Relaxed structures: Fm-3m Al(100) on Ia-3 In2O3(100)

13 cells of Al(100) on 1 of In2O3(100), with [05-1] along [001]; the film is strained by +0.1% and +0.1% in the plane and +0.0% along its normal. The learned potential PET-MAD placed the film on the substrate, for up to three pairs of terminations. DFT then relaxed up to 6 Å on each side of the interface, with the rest of the substrate held and the rest of the film rigid, and the same atoms of each slab alone.

The interface (Al78In64O96), relaxed in r2SCAN+rVV10:
238
Lattice="10.1503 0 0 0 10.1503 0 0 0 48" pbc="T T F"
O 6.409 3.886 7.154
O 8.836 6.259 7.153
In 5.575 2.577 8.361
In 7.619 5.078 8.385
In 9.663 7.572 8.362
In 2.544 0 8.914
O 3.721 1.761 9.056
O 1.368 8.387 9.053
O 6.556 1.081 9.42
O 8.963 3.626 9.396
O 6.267 6.527 9.393
O 8.681 9.07 9.417
O 1.162 1.143 9.9
O 3.92 9.009 9.906
O 6.185 3.774 10.004
O 9.039 6.376 10
In 7.704 2.471 10.665
In 7.526 7.684 10.663
In 5.189 0.315 10.767
In 2.545 2.448 10.817
In 9.93 4.764 10.849
In 5.3 5.39 10.845
In 2.536 7.704 10.818
In 10.041 9.839 10.767
O 3.901 3.886 11.681
O 1.177 6.267 11.683
O 9.044 1.218 11.767
O 6.186 8.935 11.767
O 1.169 3.529 12.02
O 3.909 6.622 12.021
O 3.561 1.08 12.072
O 1.516 9.072 12.072
O 6.309 1.545 12.224
O 8.54 3.906 12.2
O 6.691 6.246 12.198
O 8.921 8.608 12.224
In 2.538 5.075 12.929
In 7.613 0.001 12.983
In 4.769 2.532 13.286
In 9.796 2.534 13.303
In 0.306 7.62 13.287
In 5.43 7.617 13.302
In 2.538 0 13.646
In 7.613 5.076 13.676
O 1.201 1.568 14.405
O 6.276 3.507 14.405
O 8.949 6.643 14.405
O 3.874 8.582 14.405
O 8.582 1.111 14.495
O 3.507 3.964 14.495
O 1.568 6.186 14.495
O 6.643 9.04 14.495
O 3.964 1.201 14.862
O 9.04 3.874 14.862
O 6.186 6.276 14.862
O 1.111 8.949 14.862
In 0 0.34 15.831
In 2.538 2.538 15.831
In 7.613 2.538 15.831
In 5.075 4.735 15.831
In 0 5.415 15.831
In 2.538 7.613 15.831
In 7.613 7.613 15.831
In 5.075 9.81 15.831
O 6.186 1.201 16.801
O 1.111 3.874 16.801
O 3.964 6.276 16.801
O 9.04 8.949 16.801
O 1.568 1.111 17.168
O 6.643 3.964 17.168
O 8.582 6.186 17.168
O 3.507 9.04 17.168
O 8.949 1.568 17.258
O 3.874 3.507 17.258
O 1.201 6.643 17.258
O 6.276 8.582 17.258
In 7.613 0 18.029
In 2.538 5.075 18.029
In 0.34 2.538 18.369
In 5.415 2.538 18.369
In 4.735 7.613 18.369
In 9.81 7.613 18.369
In 2.538 0 18.709
In 7.613 5.075 18.709
O 3.874 1.568 19.48
O 8.949 3.507 19.48
O 6.276 6.643 19.48
O 1.201 8.582 19.48
O 6.643 1.111 19.57
O 1.568 3.964 19.57
O 3.507 6.186 19.57
O 8.582 9.04 19.57
O 1.111 1.201 19.937
O 6.186 3.874 19.937
O 9.04 6.276 19.937
O 3.964 8.949 19.937
In 5.075 0.34 20.907
In 2.538 2.538 20.907
In 7.613 2.538 20.907
In 0 4.735 20.907
In 5.075 5.415 20.907
In 2.538 7.613 20.907
In 7.613 7.613 20.907
In 0 9.81 20.907
O 9.04 1.201 21.876
O 3.964 3.874 21.876
O 1.111 6.276 21.876
O 6.186 8.949 21.876
O 3.507 1.111 22.243
O 8.582 3.964 22.243
O 6.643 6.186 22.243
O 1.568 9.04 22.243
O 6.276 1.568 22.334
O 1.201 3.507 22.334
O 3.874 6.643 22.334
O 8.949 8.582 22.334
In 7.613 0 23.066
In 2.538 5.075 23.067
In 4.716 2.523 23.444
In 9.844 2.519 23.447
In 0.359 7.626 23.445
In 5.382 7.63 23.447
In 7.613 5.074 23.804
In 2.538 10.149 23.784
O 8.636 1.077 24.577
O 1.235 1.571 24.558
O 3.455 3.93 24.59
O 1.62 6.218 24.591
O 3.841 8.576 24.559
O 6.59 9.071 24.577
O 6.244 3.525 24.689
O 8.984 6.623 24.69
O 3.991 1.19 24.983
O 8.99 3.883 25.047
O 6.236 6.266 25.046
O 1.086 8.957 24.984
In 7.574 2.358 25.869
In 4.912 4.8 25.877
In 0.165 5.348 25.879
In 7.652 7.789 25.868
In 0.045 0.335 26.021
In 5.031 9.812 26.023
In 2.623 2.425 26.082
In 2.454 7.721 26.083
O 6.28 1.101 26.895
O 8.948 9.045 26.893
O 1.089 3.786 26.958
O 3.988 6.36 26.957
O 1.547 1.084 27.34
O 3.94 3.602 27.324
O 1.141 6.542 27.328
O 3.53 9.061 27.34
O 8.9 1.689 27.35
O 6.327 8.457 27.352
In 2.541 5.071 27.965
In 7.614 10.148 28.13
In 0.383 2.385 28.463
In 4.695 7.76 28.465
O 1.799 3.904 29.684
O 3.309 6.21 29.686
Al 1.365 0.658 30.843
Al 5.245 1.611 30.78
Al 2.917 3.016 30.802
Al 6.785 3.932 30.774
Al 8.478 6.169 30.774
Al 2.197 7.09 30.815
Al 10.021 8.494 30.781
Al 3.754 9.447 30.848
Al 7.633 10.126 30.833
Al 9.157 2.356 30.889
Al 0.619 4.651 30.857
Al 4.494 5.455 30.851
Al 6.11 7.745 30.884
Al 9.579 0.352 32.796
Al 7.198 1.941 32.785
Al 1 2.696 32.825
Al 4.886 3.483 32.812
Al 8.779 4.282 32.826
Al 2.559 5.051 32.829
Al 6.488 5.819 32.825
Al 0.231 6.621 32.814
Al 4.12 7.408 32.825
Al 8.069 8.16 32.786
Al 5.69 9.75 32.795
Al 3.347 1.142 32.858
Al 1.77 8.965 32.859
Al 1.379 0.75 34.824
Al 5.301 1.543 34.83
Al 9.194 2.306 34.797
Al 2.957 3.102 34.807
Al 6.853 3.87 34.835
Al 0.6 4.65 34.802
Al 4.519 5.452 34.802
Al 8.415 6.234 34.835
Al 2.161 7 34.807
Al 6.075 7.797 34.797
Al 9.968 8.561 34.832
Al 3.739 9.354 34.823
Al 7.634 10.126 34.79
Al 9.586 0.367 36.784
Al 3.34 1.147 36.784
Al 7.244 1.928 36.784
Al 0.998 2.709 36.784
Al 4.902 3.49 36.784
Al 8.806 4.27 36.784
Al 2.559 5.051 36.784
Al 6.463 5.832 36.784
Al 0.217 6.613 36.784
Al 4.121 7.394 36.784
Al 8.025 8.174 36.784
Al 1.779 8.955 36.784
Al 5.682 9.736 36.784
Al 1.388 0.757 38.796
Al 5.292 1.538 38.796
Al 9.196 2.318 38.796
Al 2.95 3.099 38.796
Al 6.854 3.88 38.796
Al 0.607 4.661 38.796
Al 4.511 5.441 38.796
Al 8.415 6.222 38.796
Al 2.169 7.003 38.796
Al 6.073 7.784 38.796
Al 9.977 8.565 38.796
Al 3.731 9.345 38.796
Al 7.635 10.126 38.796
Al 9.588 0.365 40.824
Al 3.342 1.146 40.824
Al 7.245 1.926 40.824
Al 0.999 2.707 40.824
Al 4.903 3.488 40.824
Al 8.807 4.269 40.824
Al 2.561 5.05 40.824
Al 6.465 5.83 40.824
Al 0.218 6.611 40.824
Al 4.122 7.392 40.824
Al 8.026 8.173 40.824
Al 1.78 8.953 40.824
Al 5.684 9.734 40.824

The strained slab of Fm-3m Al(100) alone (Al78), relaxed in r2SCAN+rVV10:
78
Lattice="10.1503 0 0 0 10.1503 0 0 0 24" pbc="T T F"
Al 1.391 0.753 7.059
Al 5.295 1.534 7.059
Al 9.199 2.314 7.059
Al 2.952 3.095 7.059
Al 6.856 3.876 7.059
Al 0.61 4.657 7.059
Al 4.514 5.438 7.059
Al 8.418 6.218 7.059
Al 2.172 6.999 7.059
Al 6.076 7.78 7.059
Al 9.98 8.561 7.059
Al 3.733 9.342 7.059
Al 7.637 10.122 7.059
Al 9.589 0.362 9.058
Al 3.343 1.143 9.058
Al 7.247 1.924 9.058
Al 1 2.705 9.058
Al 4.904 3.486 9.058
Al 8.808 4.266 9.058
Al 2.562 5.047 9.058
Al 6.466 5.828 9.058
Al 0.22 6.609 9.058
Al 4.123 7.39 9.058
Al 8.027 8.17 9.058
Al 1.781 8.951 9.058
Al 5.685 9.732 9.058
Al 1.39 0.753 11.044
Al 5.294 1.534 11.044
Al 9.198 2.314 11.044
Al 2.952 3.095 11.044
Al 6.856 3.876 11.044
Al 0.61 4.657 11.044
Al 4.513 5.438 11.044
Al 8.418 6.218 11.044
Al 2.171 6.999 11.044
Al 6.075 7.78 11.044
Al 9.979 8.561 11.044
Al 3.733 9.342 11.044
Al 7.637 10.122 11.044
Al 9.588 0.363 13.009
Al 3.342 1.143 13.009
Al 7.246 1.924 13.009
Al 1 2.705 13.009
Al 4.904 3.486 13.009
Al 8.808 4.266 13.009
Al 2.561 5.047 13.009
Al 6.465 5.828 13.009
Al 0.219 6.609 13.009
Al 4.123 7.39 13.009
Al 8.027 8.171 13.009
Al 1.78 8.951 13.009
Al 5.684 9.732 13.009
Al 1.39 0.753 15.021
Al 5.294 1.534 15.021
Al 9.198 2.314 15.021
Al 2.952 3.095 15.021
Al 6.856 3.876 15.021
Al 0.609 4.657 15.021
Al 4.513 5.438 15.021
Al 8.417 6.218 15.021
Al 2.171 6.999 15.021
Al 6.075 7.78 15.021
Al 9.979 8.561 15.021
Al 3.732 9.342 15.021
Al 7.636 10.122 15.021
Al 9.59 0.361 17.05
Al 3.344 1.142 17.05
Al 7.247 1.922 17.05
Al 1.001 2.703 17.05
Al 4.905 3.484 17.05
Al 8.809 4.265 17.05
Al 2.563 5.046 17.05
Al 6.467 5.826 17.05
Al 0.22 6.607 17.05
Al 4.124 7.388 17.05
Al 8.028 8.169 17.05
Al 1.782 8.95 17.05
Al 5.686 9.73 17.05
